Relaxed point defects in CaAl3 (Pm-3m)

Each is one defect in a periodic cell, named by the atoms that it adds and removes. Nearby atoms may have rearranged, and its site needn't be the most stable one. Unless it was free, the lattice is the bulk crystal's, which may come from another functional.

One Ca vacancy (Al36Ca11), relaxed in r2SCAN:
47
Lattice="4.2824 8.5649 4.2824 4.2824 4.2824 -8.5649 -8.5649 4.2824 4.2824" pbc="T T T"
Al 2.246 4.282 -6.528
Al 4.281 6.326 -6.522
Al 2.141 2.141 -4.282
Ca 0.002 4.282 -4.284
Al 2.145 6.421 -4.296
Ca 0.016 8.558 -4.291
Ca 4.298 8.565 -4.298
Al 6.522 10.804 -4.281
Al -2.241 8.56 -2.241
Al -2.141 4.282 -2.141
Al 2.135 4.267 -2.139
Al -0.021 6.427 -2.15
Al 4.282 6.424 -2.141
Al 2.142 8.565 -2.142
Al -0.015 10.698 -2.149
Al 4.296 10.709 -2.145
Al 2.139 12.863 -2.135
Al -0.001 2.047 -2.043
Al -2.043 2.047 -0.001
Ca -4.284 4.282 0.002
Ca 0.001 4.309 0.001
Al -2.15 6.427 -0.021
Al 2.149 6.432 0.015
Ca -4.291 8.558 0.016
Ca 0 8.565 0
Ca 4.291 8.571 -0.016
Al -2.149 10.698 -0.015
Al 2.15 10.703 0.021
Ca -0.001 12.821 -0.001
Al 2.043 15.083 0.001
Al 0.001 15.083 2.043
Al -4.282 2.141 2.141
Al -2.139 4.267 2.135
Al 2.141 4.282 2.141
Al -4.296 6.421 2.145
Al 0.015 6.432 2.149
Al -2.142 8.565 2.142
Al 0.021 10.703 2.15
Al -2.135 12.863 2.139
Al -6.528 4.282 2.246
Al 2.241 8.57 2.241
Al -6.522 6.326 4.281
Al -2.141 6.424 4.282
Ca -4.298 8.565 4.298
Ca -0.016 8.571 4.291
Al -2.145 10.709 4.296
Al -4.281 10.804 6.522

One Al vacancy (Al35Ca12), relaxed in r2SCAN:
47
Lattice="4.2824 8.5649 4.2824 4.2824 4.2824 -8.5649 -8.5649 4.2824 4.2824" pbc="T T T"
Al 6.351 10.849 -4.454
Al 1.928 6.478 -4.368
Ca 4.413 8.323 -4.431
Ca -0.322 8.609 -4.115
Ca -4.175 8.772 -4.079
Al 2.048 4.343 -2.279
Al 4.031 10.738 -2.335
Al -2.19 10.757 -2.253
Al 0.432 10.798 -2.281
Al -2.157 4.405 -2.19
Al 3.685 6.419 -2.224
Al -4.212 6.46 -2.184
Al 2.025 8.559 -2.216
Al 6.31 12.668 -2.226
Al 0.012 6.311 -2.108
Al 2.046 12.904 -2.086
Ca 4.323 8.53 -0.164
Ca -4.109 8.868 -0.249
Al 2.145 10.64 -0.159
Al -2.247 6.292 -0.09
Al 1.953 6.527 -0.056
Ca -0.345 8.775 -0.145
Ca 4.213 12.815 -0.062
Al 1.958 14.85 -0.052
Ca -0.269 12.645 0.005
Ca -0.021 4.099 0.102
Al -6.389 6.512 0.134
Al -2.265 2.095 0.24
Al 2.149 4.817 2.017
Al -4.307 6.33 1.973
Al -2.244 8.02 2.039
Al 2.128 8.435 2.029
Al -2.366 4.31 2.128
Al -0.065 6.411 2.069
Al 0.686 10.673 2.106
Al 4.024 10.661 2.087
Al -2.153 10.779 2.104
Al -2.242 13.663 2.076
Al -6.442 6.506 3.619
Ca -0.185 12.714 4.105
Al -2.158 6.268 4.168
Ca -4.329 8.595 4.171
Ca -0.191 8.663 4.151
Al -2.274 10.689 4.779
Al -2.224 12.812 6.418
Al -4.346 10.787 6.513
Al -0.106 10.753 6.471
